Relaxed structures: Pm-3m NiAl(110) on Pm-3m BaSnO3(110)

2 cells of NiAl(110) on 1 of BaSnO3(110), with [1-10] along [001]; the film is strained by +2.0% and +2.0% in the plane and −0.9% along its normal. The learned potential PET-MAD placed the film on the substrate, for up to three pairs of terminations. DFT then relaxed up to 6 Å on each side of the interface, with the rest of the substrate held and the rest of the film rigid, and the same atoms of each slab alone.

The interface (12 Al, 7 Ba, 12 Ni, 21 O and 7 Sn atoms), relaxed in r2SCAN+rVV10:
59
Lattice="4.1233 0 0 0 5.8312 0 0 0 44.8" pbc="T T F"
O 2.063 4.471 6.67
Ba 0.001 5.684 7.679
O 0.001 2.621 7.822
Sn 2.063 2.974 7.919
O 2.062 1.304 9.118
O 2.058 4.23 9.491
O 4.123 0.017 10.75
Ba 4.121 2.889 10.8
Sn 2.061 5.826 10.754
O 2.062 1.458 12.223
O 2.062 4.373 12.223
Ba 0 0 13.68
O 0 2.916 13.68
Sn 2.062 2.916 13.68
O 2.062 1.458 15.138
O 2.062 4.373 15.138
O 0 0 16.596
Sn 2.062 0 16.596
Ba 0 2.916 16.596
O 2.062 1.458 18.054
O 2.062 4.373 18.054
Ba 0 0 19.512
O 0 2.916 19.512
Sn 2.062 2.916 19.512
O 2.062 1.458 20.969
O 2.062 4.373 20.969
Sn 2.059 0 22.41
O 4.117 0 22.394
Ba 4.101 2.916 22.426
O 2.044 1.418 23.932
O 2.044 4.413 23.932
O 4.051 2.917 25.092
Ba 0.076 5.831 25.138
Sn 1.986 2.915 25.421
O 2.404 0 27.055
Al 3.023 1.422 28.138
Al 3.023 4.41 28.139
Ni 1.031 2.916 28.16
Ni 0.928 0.001 28.365
Ni 3.076 2.916 30.111
Ni 3.16 0.001 30.195
Al 1.04 1.493 30.189
Al 1.04 4.34 30.189
Ni 1.033 0.001 32.163
Al 3.078 1.468 32.177
Ni 0.988 2.917 32.183
Al 3.078 4.365 32.177
Ni 3.067 0.001 34.188
Al 1.007 1.459 34.178
Ni 3.067 2.916 34.188
Al 1.007 4.374 34.178
Ni 1.013 0.001 36.136
Ni 1.013 2.916 36.136
Al 3.072 1.459 36.185
Al 3.072 4.374 36.185
Ni 3.074 0.001 38.08
Ni 3.074 2.917 38.08
Al 1.012 1.459 38.206
Al 1.012 4.374 38.206

The strained slab of Pm-3m NiAl(110) alone (12 Al and 12 Ni atoms), relaxed in r2SCAN+rVV10:
24
Lattice="4.1233 0 0 0 5.8312 0 0 0 24" pbc="T T F"
Al 3.074 1.458 6.923
Al 3.074 4.374 6.922
Ni 1.012 0 7.1
Ni 1.013 2.916 7.1
Ni 3.074 0 9.005
Al 1.013 1.458 8.981
Ni 3.074 2.916 9.005
Al 1.013 4.374 8.982
Ni 1.013 0 10.977
Al 3.075 1.458 10.992
Ni 1.013 2.916 10.977
Al 3.075 4.374 10.993
Ni 3.075 0 13.003
Al 1.016 1.458 12.993
Ni 3.075 2.916 13.003
Al 1.016 4.374 12.993
Ni 1.022 0 14.95
Al 3.081 1.458 15
Ni 1.022 2.916 14.95
Al 3.081 4.374 15
Ni 3.082 0 16.895
Ni 3.082 2.916 16.895
Al 1.02 1.458 17.021
Al 1.02 4.373 17.021
